Relaxed structures from a DFT study of C on Se's site beside a vacancy of Se in the same plane in free-standing monolayer 2H-WSe2

They can include metastable forms and reference structures, such as a clean host or a free molecule. Learned potentials proposed many of the starting structures, and made any amorphous part.

A slab (CSe70W36, charge +2), relaxed in r2SCAN+rVV10:
107
Lattice="19.7951 0 0 -9.8975 17.143 0 0 0 19" pbc="T T F"
Se -1.683 4.801 7.644
Se -0.016 1.908 7.689
Se 3.319 1.903 7.906
Se 16.52 1.919 7.882
Se 1.636 4.824 7.86
Se 14.839 4.788 7.902
Se -3.327 7.629 7.884
Se 0.007 7.62 7.893
Se -1.651 10.499 7.944
Se -8.215 16.167 7.914
Se 8.212 16.172 7.92
Se 6.61 1.92 7.999
Se 9.905 1.915 8.005
Se 13.202 1.923 7.982
Se 4.939 4.773 7.994
Se 8.239 4.77 8.025
Se 11.542 4.771 8.001
Se 3.3 7.626 7.988
Se 6.594 7.621 8.024
Se 9.885 7.614 8.018
Se 13.173 7.623 7.977
Se -4.956 10.475 7.964
Se 1.659 10.484 7.978
Se 4.947 10.468 8.014
Se 8.235 10.467 8.021
Se 11.54 10.471 8
Se -6.593 13.32 7.977
Se -3.287 13.34 7.977
Se 0.012 13.343 7.985
Se 3.301 13.336 8.01
Se 6.59 13.321 8.002
Se 9.889 13.319 7.981
Se -4.916 16.181 7.955
Se -1.637 16.203 7.997
Se 1.66 16.204 8.002
Se 4.939 16.189 7.968
W -1.577 3.011 9.407
W -0.011 0.031 9.52
W 1.566 2.877 9.466
W -0.162 5.626 9.452
W -3.196 5.669 9.459
W 3.309 -0.001 9.592
W 16.505 0.032 9.597
W 4.903 2.845 9.633
W 14.931 2.885 9.58
W 3.24 5.697 9.624
W 13.229 5.721 9.634
W -1.654 8.544 9.557
W 1.623 8.56 9.622
W 14.853 8.557 9.617
W -3.303 11.421 9.628
W -0.004 11.421 9.638
W -8.252 14.302 9.621
W -4.947 14.287 9.639
W 8.251 14.31 9.637
W 6.591 0.008 9.651
W 9.908 0.011 9.669
W 13.226 0.023 9.653
W 8.257 2.858 9.679
W 11.562 2.869 9.666
W 6.572 5.716 9.684
W 9.901 5.714 9.687
W 4.929 8.562 9.681
W 8.246 8.566 9.693
W 11.544 8.57 9.67
W -6.589 11.422 9.651
W 3.295 11.42 9.671
W 6.587 11.432 9.683
W 9.896 11.43 9.669
W -1.638 14.286 9.653
W 1.648 14.296 9.666
W 4.96 14.306 9.664
C -0.053 1.893 10.231
Se 3.165 1.919 11.221
Se 16.707 2.045 11.191
Se 1.426 4.695 11.186
Se 15.008 4.778 11.224
Se -3.24 7.517 11.205
Se -0.08 7.483 11.201
Se -8.278 16.257 11.242
Se 6.565 1.912 11.316
Se 9.918 1.91 11.342
Se 13.282 1.95 11.291
Se 4.873 4.744 11.312
Se 8.234 4.761 11.348
Se 11.595 4.77 11.33
Se 3.235 7.588 11.309
Se 13.228 7.612 11.311
Se -4.93 10.449 11.303
Se -1.656 10.425 11.271
Se 1.62 10.447 11.314
Se 4.933 10.471 11.35
Se 8.246 10.485 11.348
Se 11.56 10.482 11.332
Se -6.605 13.347 11.302
Se -3.298 13.324 11.305
Se -0.002 13.318 11.322
Se 3.302 13.343 11.329
Se 6.613 13.363 11.329
Se 9.901 13.363 11.309
Se -4.97 16.198 11.3
Se -1.654 16.194 11.321
Se 1.676 16.211 11.327
Se 4.99 16.239 11.313
Se 8.275 16.279 11.256
Se 6.578 7.615 11.356
Se 9.907 7.616 11.355

A slab (CSe70W36, charge +2, net moment 2 μB), relaxed in r2SCAN+rVV10:
107
Lattice="19.7951 0 0 -9.8975 17.143 0 0 0 19" pbc="T T F"
Se -1.679 4.802 7.644
Se -0.019 1.907 7.685
Se 3.326 1.9 7.903
Se 16.514 1.915 7.885
Se 1.633 4.816 7.852
Se 14.845 4.79 7.911
Se -3.328 7.622 7.892
Se 0.009 7.625 7.889
Se -1.645 10.496 7.944
Se -8.22 16.16 7.908
Se 8.22 16.172 7.928
Se 6.609 1.915 7.989
Se 9.905 1.919 8.007
Se 13.205 1.917 7.978
Se 4.934 4.775 7.993
Se 8.242 4.768 8.024
Se 11.54 4.768 8.002
Se 3.303 7.621 7.985
Se 6.588 7.617 8.023
Se 9.885 7.618 8.021
Se 13.181 7.619 7.978
Se -4.956 10.477 7.967
Se 1.655 10.481 7.979
Se 4.946 10.472 8.016
Se 8.238 10.466 8.022
Se 11.535 10.468 8.001
Se -6.59 13.316 7.978
Se -3.291 13.335 7.975
Se 0.013 13.346 7.987
Se 3.306 13.333 8.009
Se 6.587 13.321 8.004
Se 9.888 13.323 7.98
Se -4.918 16.184 7.953
Se -1.633 16.199 7.995
Se 1.657 16.201 8.004
Se 4.939 16.192 7.967
W -1.582 3.008 9.407
W -0.152 5.632 9.444
W 0 0.046 9.519
W 1.565 2.864 9.46
W -3.182 5.662 9.473
W 6.596 0.006 9.647
W 16.504 0.026 9.601
W 4.915 2.849 9.627
W 14.92 2.887 9.581
W 3.224 5.697 9.621
W 13.223 5.717 9.638
W -1.659 8.543 9.558
W -4.943 8.561 9.62
W 1.631 8.553 9.622
W -3.295 11.417 9.63
W -0.003 11.424 9.638
W -8.25 14.296 9.62
W -4.944 14.293 9.636
W 8.249 14.305 9.639
W -6.6 17.136 9.585
W 9.907 0.015 9.668
W 13.224 0.021 9.653
W 8.245 2.854 9.677
W 11.573 2.864 9.666
W 6.574 5.711 9.683
W 9.902 5.718 9.687
W 4.928 8.564 9.681
W 8.237 8.563 9.693
W 11.553 8.565 9.672
W 3.29 11.419 9.672
W 6.591 11.428 9.685
W 9.896 11.438 9.67
W 13.2 11.416 9.652
W -1.646 14.283 9.652
W 1.655 14.29 9.667
W 4.958 14.312 9.665
C -0.066 1.91 10.24
Se 3.171 1.917 11.213
Se 16.699 2.039 11.191
Se 1.414 4.685 11.185
Se 15.006 4.777 11.228
Se -3.24 7.515 11.212
Se -0.076 7.485 11.197
Se -8.279 16.254 11.242
Se 6.56 1.906 11.318
Se 9.916 1.916 11.339
Se 13.283 1.944 11.296
Se 4.868 4.744 11.307
Se 8.236 4.757 11.347
Se 11.59 4.765 11.332
Se 3.239 7.582 11.312
Se 13.233 7.608 11.316
Se -1.651 10.422 11.274
Se 1.618 10.442 11.314
Se -4.928 10.453 11.304
Se 4.932 10.473 11.349
Se 8.249 10.483 11.349
Se 11.555 10.48 11.333
Se -6.6 13.345 11.299
Se -3.303 13.321 11.306
Se -0.002 13.323 11.321
Se 3.306 13.34 11.332
Se 6.609 13.361 11.33
Se 9.903 13.368 11.313
Se -4.972 16.205 11.294
Se -1.653 16.192 11.32
Se 1.671 16.208 11.326
Se 4.988 16.241 11.317
Se 8.283 16.28 11.254
Se 6.572 7.609 11.356
Se 9.905 7.62 11.354

A slab (CSe70W36), relaxed in r2SCAN+rVV10:
107
Lattice="19.7951 0 0 -9.8975 17.143 0 0 0 19" pbc="T T F"
Se -0.021 1.898 7.654
Se -1.673 4.801 7.655
Se 3.333 1.897 7.887
Se 16.507 1.908 7.861
Se 1.628 4.81 7.858
Se 14.847 4.788 7.901
Se -3.322 7.62 7.89
Se 0.01 7.619 7.886
Se -1.647 10.493 7.945
Se -8.228 16.166 7.912
Se -4.922 16.18 7.949
Se 8.223 16.171 7.924
Se 6.613 1.912 7.981
Se 9.903 1.916 8.001
Se 13.201 1.914 7.969
Se 4.93 4.774 7.987
Se 8.24 4.771 8.015
Se 11.543 4.77 7.995
Se 3.301 7.623 7.98
Se 6.59 7.618 8.021
Se 9.885 7.619 8.018
Se 13.18 7.622 7.976
Se -4.956 10.475 7.969
Se 1.656 10.478 7.98
Se 4.946 10.47 8.016
Se 8.238 10.47 8.018
Se 11.536 10.473 8.001
Se -6.591 13.32 7.972
Se -3.29 13.334 7.973
Se 0.01 13.34 7.986
Se 3.302 13.331 8.003
Se 6.587 13.322 7.999
Se 9.889 13.326 7.982
Se -1.635 16.197 7.986
Se 1.654 16.197 7.993
Se 4.939 16.187 7.965
W 1.554 2.829 9.448
W -1.581 2.97 9.383
W -0.142 5.643 9.449
W -0.01 0.077 9.507
W -3.187 5.662 9.465
W 3.299 0.008 9.574
W 6.597 0.002 9.637
W 13.216 0.015 9.642
W 16.509 0.041 9.586
W 4.92 2.847 9.614
W 14.924 2.882 9.565
W 3.224 5.704 9.615
W 13.23 5.716 9.629
W -1.652 8.539 9.557
W 1.628 8.547 9.619
W -4.939 8.552 9.615
W -6.593 11.425 9.649
W -3.296 11.418 9.627
W -0.003 11.419 9.635
W -8.244 14.298 9.616
W -4.946 14.287 9.631
W -1.646 14.286 9.646
W 8.244 14.31 9.632
W 9.906 0.007 9.659
W 8.244 2.859 9.666
W 11.57 2.867 9.654
W 6.572 5.708 9.674
W 9.901 5.713 9.678
W 4.928 8.559 9.676
W 8.239 8.57 9.688
W 11.55 8.569 9.666
W 3.289 11.423 9.668
W 6.592 11.431 9.68
W 9.894 11.436 9.667
W 1.654 14.292 9.66
W 4.954 14.303 9.658
C -0.062 1.953 10.276
Se 3.174 1.921 11.207
Se 16.693 2.035 11.18
Se 1.42 4.674 11.173
Se 15.006 4.769 11.216
Se -3.235 7.51 11.208
Se -0.072 7.486 11.201
Se -8.286 16.267 11.22
Se 8.282 16.29 11.237
Se 6.562 1.905 11.304
Se 9.915 1.913 11.323
Se 13.283 1.942 11.278
Se 4.865 4.739 11.294
Se 8.234 4.758 11.336
Se 11.594 4.765 11.319
Se 3.239 7.581 11.308
Se 6.574 7.607 11.346
Se 9.905 7.617 11.342
Se 13.231 7.607 11.305
Se -4.929 10.448 11.296
Se -1.653 10.421 11.269
Se 1.62 10.44 11.306
Se 4.932 10.471 11.34
Se 8.248 10.487 11.345
Se 11.556 10.483 11.325
Se -6.6 13.35 11.297
Se -3.302 13.323 11.298
Se -0.003 13.322 11.311
Se 3.302 13.342 11.326
Se 6.608 13.365 11.323
Se 9.903 13.374 11.302
Se -4.976 16.207 11.28
Se -1.655 16.193 11.312
Se 1.67 16.207 11.317
Se 4.99 16.242 11.296

A slab (CSe70W36, net moment 2 μB), relaxed in r2SCAN+rVV10:
107
Lattice="19.7951 0 0 -9.8975 17.143 0 0 0 19" pbc="T T F"
Se -0.011 1.898 7.652
Se -1.675 4.766 7.68
Se 3.315 1.904 7.91
Se 16.513 1.912 7.888
Se 1.629 4.802 7.864
Se 14.85 4.785 7.915
Se -3.321 7.618 7.895
Se 0.006 7.608 7.9
Se -8.233 16.171 7.918
Se 8.233 16.18 7.929
Se 6.607 1.914 7.989
Se 9.903 1.914 8.006
Se 13.203 1.915 7.975
Se 4.937 4.772 7.987
Se 8.242 4.768 8.021
Se 11.546 4.768 8.002
Se 3.3 7.619 7.985
Se 6.592 7.618 8.022
Se 9.887 7.616 8.021
Se 13.181 7.621 7.982
Se -4.956 10.473 7.975
Se -1.648 10.493 7.95
Se 1.656 10.475 7.983
Se 4.947 10.47 8.017
Se 8.238 10.468 8.022
Se 11.54 10.47 8.004
Se -6.596 13.324 7.98
Se -3.292 13.336 7.98
Se 0.01 13.341 7.99
Se 3.304 13.333 8.008
Se 6.594 13.326 8.003
Se 9.89 13.319 7.982
Se -4.926 16.184 7.956
Se -1.638 16.199 7.995
Se 1.658 16.199 8.002
Se 4.944 16.189 7.968
W -1.521 2.937 9.422
W 0 0.102 9.525
W 1.537 2.85 9.468
W -0.154 5.624 9.462
W -3.178 5.676 9.479
W 6.591 0.006 9.646
W 13.224 0.019 9.649
W 16.511 0.021 9.596
W 4.918 2.854 9.625
W 14.907 2.888 9.58
W 3.238 5.695 9.619
W 13.229 5.719 9.636
W -1.655 8.542 9.565
W 1.625 8.545 9.623
W -4.936 8.551 9.622
W -3.298 11.42 9.632
W -0.003 11.419 9.639
W -4.948 14.291 9.638
W 8.259 14.304 9.639
W 11.537 14.296 9.623
W -6.604 17.14 9.587
W 9.906 0.008 9.666
W 8.246 2.857 9.673
W 11.569 2.863 9.661
W 6.573 5.709 9.677
W 9.903 5.712 9.683
W 4.929 8.561 9.677
W 8.241 8.567 9.69
W 11.55 8.568 9.671
W -6.593 11.425 9.654
W 3.291 11.421 9.67
W 6.592 11.432 9.682
W 9.897 11.432 9.67
W -1.646 14.286 9.652
W 1.653 14.29 9.665
W 4.958 14.306 9.662
C -0.053 1.925 10.383
Se 3.165 1.924 11.211
Se 16.687 2.033 11.178
Se 1.437 4.681 11.189
Se 15.005 4.776 11.226
Se -3.234 7.519 11.224
Se -0.077 7.479 11.206
Se -8.291 16.264 11.242
Se 6.56 1.908 11.313
Se 9.914 1.912 11.331
Se 13.277 1.942 11.291
Se 4.873 4.743 11.305
Se 8.235 4.758 11.34
Se 11.594 4.765 11.325
Se 3.241 7.58 11.307
Se 6.575 7.609 11.348
Se 9.906 7.616 11.348
Se 13.231 7.608 11.312
Se -4.93 10.45 11.301
Se -1.652 10.424 11.274
Se 1.621 10.438 11.31
Se 4.933 10.47 11.342
Se 8.247 10.484 11.345
Se 11.558 10.481 11.33
Se -3.302 13.325 11.304
Se -0.003 13.32 11.317
Se 3.305 13.34 11.328
Se -6.606 13.352 11.302
Se 6.614 13.365 11.326
Se 9.903 13.363 11.312
Se -4.979 16.206 11.292
Se -1.656 16.194 11.317
Se 1.673 16.207 11.321
Se 4.993 16.238 11.308
Se 8.295 16.284 11.253

A slab (CSe70W36, charge +1, net moment 1 μB), relaxed in r2SCAN+rVV10:
107
Lattice="19.7951 0 0 -9.8975 17.143 0 0 0 19" pbc="T T F"
Se -0.019 1.905 7.68
Se -1.679 4.802 7.651
Se 3.324 1.901 7.901
Se 16.516 1.916 7.88
Se 1.633 4.816 7.858
Se 14.842 4.788 7.903
Se -3.326 7.625 7.886
Se 0.009 7.621 7.888
Se -1.649 10.496 7.944
Se -8.221 16.165 7.914
Se 8.218 16.173 7.927
Se 6.611 1.916 7.989
Se 9.904 1.916 8.004
Se 13.202 1.919 7.976
Se 4.933 4.773 7.991
Se 8.239 4.77 8.019
Se 11.542 4.77 7.998
Se 3.301 7.624 7.983
Se 6.591 7.618 8.021
Se 9.884 7.616 8.017
Se 13.176 7.622 7.976
Se -4.957 10.475 7.966
Se 1.657 10.481 7.978
Se 4.946 10.47 8.014
Se 8.236 10.469 8.018
Se 11.537 10.471 7.999
Se -6.592 13.32 7.975
Se -3.289 13.337 7.974
Se 0.011 13.343 7.985
Se 3.302 13.335 8.006
Se 6.589 13.322 8.001
Se 9.888 13.322 7.981
Se -4.919 16.181 7.953
Se -1.636 16.2 7.992
Se 1.657 16.201 7.998
Se 4.939 16.19 7.968
W -1.578 2.998 9.405
W -0.151 5.635 9.448
W -0.006 0.054 9.519
W 1.56 2.858 9.461
W -3.193 5.668 9.463
W 3.303 0 9.585
W 6.594 0.006 9.644
W 13.222 0.021 9.648
W 16.505 0.033 9.596
W 4.913 2.847 9.625
W 14.924 2.885 9.576
W 3.229 5.701 9.619
W 13.228 5.719 9.632
W -1.654 8.541 9.556
W -4.941 8.554 9.615
W 1.626 8.552 9.619
W -6.592 11.423 9.649
W -3.3 11.419 9.627
W -0.003 11.421 9.635
W -8.25 14.298 9.619
W -4.946 14.288 9.634
W -1.643 14.287 9.649
W 8.249 14.309 9.636
W 9.907 0.01 9.664
W 8.249 2.859 9.672
W 11.566 2.868 9.66
W 6.572 5.712 9.678
W 9.901 5.714 9.681
W 4.929 8.561 9.677
W 8.241 8.568 9.689
W 11.547 8.569 9.667
W 3.292 11.423 9.668
W 6.589 11.43 9.681
W 9.895 11.434 9.667
W 1.651 14.293 9.663
W 4.957 14.306 9.662
C -0.062 1.917 10.258
Se 3.171 1.92 11.214
Se 16.698 2.04 11.189
Se 1.423 4.688 11.181
Se 15.005 4.776 11.222
Se -3.238 7.515 11.207
Se -0.076 7.485 11.199
Se -8.279 16.258 11.235
Se 8.279 16.282 11.25
Se 6.564 1.908 11.311
Se 9.915 1.913 11.332
Se 13.28 1.947 11.287
Se 4.869 4.743 11.303
Se 8.234 4.76 11.342
Se 11.593 4.768 11.324
Se 3.238 7.586 11.308
Se 6.576 7.611 11.349
Se 9.905 7.617 11.347
Se 13.229 7.61 11.307
Se -4.93 10.449 11.298
Se -1.654 10.423 11.268
Se 1.62 10.443 11.308
Se 4.932 10.471 11.343
Se 8.247 10.485 11.345
Se 11.557 10.481 11.327
Se -6.602 13.347 11.298
Se -3.3 13.323 11.301
Se -0.003 13.32 11.315
Se 3.302 13.342 11.327
Se 6.61 13.362 11.326
Se 9.902 13.366 11.307
Se -4.972 16.202 11.291
Se -1.654 16.194 11.316
Se 1.672 16.209 11.322
Se 4.987 16.24 11.308

A slab (CSe70W36, charge +1, net moment 3 μB), relaxed in r2SCAN+rVV10:
107
Lattice="19.7951 0 0 -9.8975 17.143 0 0 0 19" pbc="T T F"
Se -0.011 1.9 7.652
Se -1.674 4.766 7.675
Se 3.315 1.903 7.909
Se 16.511 1.912 7.889
Se 1.627 4.802 7.86
Se 14.852 4.787 7.919
Se -3.323 7.616 7.898
Se 0.005 7.611 7.899
Se -1.646 10.492 7.945
Se -8.236 16.17 7.913
Se 8.235 16.182 7.93
Se 6.604 1.914 7.985
Se 9.904 1.918 8.004
Se 13.205 1.914 7.972
Se 4.936 4.775 7.983
Se 8.243 4.767 8.019
Se 11.543 4.767 7.999
Se 3.3 7.616 7.983
Se 6.588 7.617 8.019
Se 9.888 7.619 8.018
Se 13.185 7.618 7.98
Se -4.955 10.477 7.97
Se 1.653 10.475 7.979
Se 4.947 10.473 8.013
Se 8.24 10.467 8.019
Se 11.537 10.468 8
Se -6.595 13.322 7.977
Se -3.294 13.336 7.976
Se 0.011 13.344 7.986
Se 3.306 13.332 8.006
Se 6.591 13.327 7.999
Se 9.889 13.322 7.978
Se -4.927 16.187 7.953
Se -1.637 16.198 7.992
Se 1.657 16.199 8
Se 4.944 16.192 7.964
W -1.521 2.941 9.422
W 0.005 0.106 9.527
W 1.539 2.852 9.467
W -0.158 5.625 9.459
W -3.168 5.673 9.487
W 6.593 0.005 9.644
W 13.224 0.018 9.648
W 16.509 0.017 9.598
W 4.918 2.858 9.624
W 14.904 2.89 9.582
W 3.235 5.692 9.618
W 13.222 5.716 9.637
W -1.659 8.544 9.564
W 1.628 8.548 9.622
W -4.938 8.56 9.622
W -3.295 11.418 9.629
W -0.003 11.423 9.637
W -8.255 14.296 9.621
W -4.949 14.295 9.635
W -1.648 14.284 9.649
W 8.254 14.301 9.638
W -6.609 17.136 9.585
W 9.905 0.012 9.664
W 8.242 2.854 9.671
W 11.573 2.862 9.66
W 6.574 5.709 9.676
W 9.904 5.716 9.682
W 4.928 8.564 9.676
W 8.237 8.564 9.688
W 11.555 8.567 9.67
W 3.288 11.419 9.668
W 6.594 11.433 9.679
W 9.897 11.436 9.667
W 13.198 11.421 9.651
W 1.655 14.29 9.663
W 4.959 14.311 9.661
C -0.055 1.926 10.383
Se 3.166 1.924 11.209
Se 16.686 2.033 11.177
Se 1.429 4.68 11.19
Se 15.004 4.778 11.229
Se -3.237 7.521 11.225
Se -0.076 7.482 11.204
Se -8.292 16.262 11.244
Se 6.557 1.907 11.313
Se 9.914 1.914 11.331
Se 13.278 1.939 11.294
Se 4.873 4.745 11.306
Se 8.237 4.757 11.339
Se 11.59 4.763 11.327
Se 3.241 7.578 11.307
Se 6.572 7.609 11.348
Se 9.905 7.619 11.347
Se 13.233 7.607 11.313
Se -1.65 10.426 11.274
Se 1.619 10.44 11.311
Se -4.93 10.456 11.302
Se 4.933 10.473 11.342
Se 8.249 10.483 11.343
Se 11.555 10.48 11.33
Se -6.604 13.35 11.3
Se -3.305 13.325 11.302
Se -0.003 13.324 11.316
Se 3.307 13.339 11.326
Se 6.612 13.365 11.326
Se 9.903 13.366 11.311
Se -4.979 16.209 11.291
Se -1.655 16.193 11.316
Se 1.67 16.206 11.321
Se 4.991 16.239 11.311
Se 8.297 16.283 11.253

A slab (CSe70W36, charge +1, net moment 1 μB), relaxed in HSE06:
107
Lattice="19.7233 0 0 -9.8616 17.0809 0 0 0 19" pbc="T T F"
Se -0.023 1.903 7.715
Se -1.675 4.79 7.657
Se 3.314 1.895 7.907
Se 16.456 1.912 7.891
Se 1.631 4.802 7.853
Se 14.786 4.772 7.904
Se -3.317 7.599 7.883
Se 0.011 7.597 7.883
Se -1.641 10.459 7.941
Se -8.183 16.098 7.905
Se 8.186 16.109 7.925
Se 6.587 1.909 7.99
Se 9.868 1.91 8.006
Se 13.154 1.912 7.98
Se 4.916 4.756 7.992
Se 8.21 4.752 8.021
Se 11.499 4.752 8.001
Se 3.293 7.597 7.982
Se 6.568 7.588 8.021
Se 9.848 7.587 8.018
Se 13.128 7.593 7.976
Se -4.939 10.437 7.964
Se 1.653 10.443 7.977
Se 4.93 10.432 8.013
Se 8.207 10.427 8.018
Se 11.495 10.429 7.998
Se -6.566 13.267 7.974
Se -3.276 13.288 7.972
Se 0.012 13.296 7.984
Se 3.292 13.286 8.005
Se 6.565 13.271 8.001
Se 9.853 13.268 7.978
Se -4.898 16.123 7.953
Se -1.628 16.142 7.992
Se 1.652 16.143 8.001
Se 4.921 16.131 7.97
W -1.585 3.008 9.417
W -0.141 5.621 9.441
W 0.003 0.026 9.515
W 1.565 2.865 9.464
W -3.189 5.653 9.461
W -1.649 8.511 9.549
W 6.572 0.005 9.642
W 13.174 0.021 9.648
W 16.447 0.026 9.598
W 4.9 2.838 9.625
W 14.867 2.877 9.578
W 3.217 5.683 9.617
W 13.18 5.697 9.63
W 1.623 8.519 9.613
W 14.8 8.523 9.61
W -6.569 11.378 9.644
W -3.287 11.377 9.621
W -0.002 11.38 9.629
W -8.22 14.241 9.614
W -4.926 14.235 9.629
W -1.638 14.234 9.645
W 8.222 14.251 9.633
W -6.573 17.072 9.582
W 9.871 0.01 9.662
W 8.217 2.848 9.671
W 11.525 2.857 9.66
W 6.548 5.689 9.676
W 9.865 5.693 9.68
W 4.914 8.531 9.673
W 8.211 8.536 9.686
W 11.505 8.536 9.663
W 3.281 11.381 9.664
W 6.567 11.386 9.677
W 9.86 11.39 9.663
W 1.648 14.24 9.659
W 4.94 14.254 9.659
C -0.07 1.885 10.217
Se 3.163 1.909 11.206
Se 16.629 2.028 11.19
Se 1.421 4.679 11.18
Se 14.947 4.762 11.22
Se -3.227 7.493 11.2
Se -0.075 7.463 11.19
Se -8.243 16.187 11.235
Se 8.251 16.213 11.247
Se 6.541 1.9 11.307
Se 9.878 1.906 11.327
Se 13.231 1.939 11.284
Se 4.851 4.728 11.299
Se 8.205 4.742 11.337
Se 11.55 4.751 11.319
Se 3.229 7.561 11.301
Se 6.552 7.582 11.343
Se 9.869 7.59 11.341
Se 13.181 7.583 11.301
Se -4.911 10.411 11.289
Se -1.647 10.384 11.258
Se 1.615 10.404 11.298
Se 4.914 10.433 11.336
Se 8.218 10.445 11.338
Se 11.516 10.441 11.32
Se -6.576 13.295 11.289
Se -3.288 13.272 11.293
Se -0.003 13.272 11.307
Se 3.292 13.292 11.321
Se 6.587 13.31 11.318
Se 9.868 13.312 11.301
Se -4.951 16.14 11.283
Se -1.647 16.133 11.31
Se 1.665 16.148 11.316
Se 4.968 16.177 11.304

A slab (CSe70W36, charge +2), relaxed in HSE06:
107
Lattice="19.7233 0 0 -9.8616 17.0809 0 0 0 19" pbc="T T F"
Se -0.019 1.91 7.743
Se -1.683 4.785 7.653
Se 1.638 4.814 7.85
Se 3.304 1.9 7.922
Se 16.464 1.918 7.902
Se 14.783 4.771 7.905
Se -3.321 7.602 7.879
Se 0.007 7.596 7.886
Se -1.644 10.462 7.938
Se -8.177 16.098 7.904
Se 8.173 16.103 7.909
Se 6.585 1.912 8
Se 9.868 1.909 8.007
Se 13.156 1.916 7.986
Se 4.923 4.756 7.994
Se 8.212 4.75 8.025
Se 11.499 4.75 8.003
Se 3.295 7.599 7.984
Se 6.571 7.589 8.02
Se 9.848 7.583 8.015
Se 13.125 7.591 7.975
Se -4.94 10.437 7.959
Se 1.652 10.445 7.973
Se 4.929 10.429 8.008
Se 8.206 10.423 8.016
Se 11.497 10.426 7.995
Se -6.569 13.266 7.976
Se -3.277 13.291 7.973
Se 0.011 13.297 7.981
Se 3.29 13.287 8.005
Se 6.563 13.267 7.999
Se 9.852 13.262 7.975
Se -4.896 16.123 7.955
Se -1.631 16.145 7.998
Se 1.653 16.145 8.004
Se 4.917 16.131 7.969
W -1.58 3.032 9.429
W -0.15 5.607 9.442
W 1.572 2.905 9.479
W -3.194 5.656 9.46
W -1.652 8.515 9.548
W 9.851 17.06 9.514
W 6.565 0.008 9.649
W 16.448 0.016 9.598
W 4.893 2.84 9.636
W 14.871 2.879 9.586
W 3.228 5.679 9.621
W 13.18 5.698 9.632
W 1.621 8.524 9.613
W 14.797 8.526 9.609
W -6.567 11.375 9.643
W -3.291 11.377 9.619
W -0.003 11.382 9.628
W -4.928 14.237 9.632
W -1.636 14.233 9.646
W 8.224 14.25 9.631
W 11.496 14.243 9.614
W -6.567 17.067 9.592
W 9.872 0.013 9.667
W 13.178 0.023 9.652
W 8.223 2.847 9.677
W 11.521 2.856 9.665
W 6.549 5.693 9.68
W 9.867 5.694 9.683
W 4.917 8.533 9.674
W 8.215 8.532 9.686
W 11.501 8.535 9.663
W 3.283 11.379 9.663
W 6.563 11.383 9.675
W 9.861 11.385 9.66
W 1.643 14.24 9.66
W 4.941 14.254 9.658
C -0.041 1.842 10.165
Se 3.159 1.91 11.214
Se 16.642 2.031 11.19
Se 1.428 4.698 11.193
Se 14.948 4.767 11.224
Se -3.231 7.499 11.197
Se -0.081 7.461 11.188
Se -8.243 16.182 11.243
Se 6.542 1.903 11.314
Se 9.88 1.904 11.337
Se 13.23 1.941 11.29
Se 4.859 4.734 11.309
Se 8.207 4.744 11.341
Se 11.55 4.752 11.324
Se 3.229 7.567 11.3
Se 6.555 7.586 11.347
Se 9.87 7.589 11.346
Se 13.18 7.585 11.302
Se -4.912 10.411 11.292
Se -1.649 10.387 11.258
Se 1.613 10.407 11.299
Se 4.914 10.433 11.339
Se 8.218 10.443 11.337
Se 11.517 10.439 11.32
Se -6.582 13.292 11.288
Se -3.288 13.271 11.294
Se -0.003 13.269 11.311
Se 3.291 13.291 11.32
Se 6.588 13.307 11.317
Se 9.865 13.304 11.3
Se -4.949 16.135 11.296
Se -1.648 16.132 11.313
Se 1.667 16.147 11.319
Se 4.968 16.174 11.308
Se 8.244 16.201 11.258
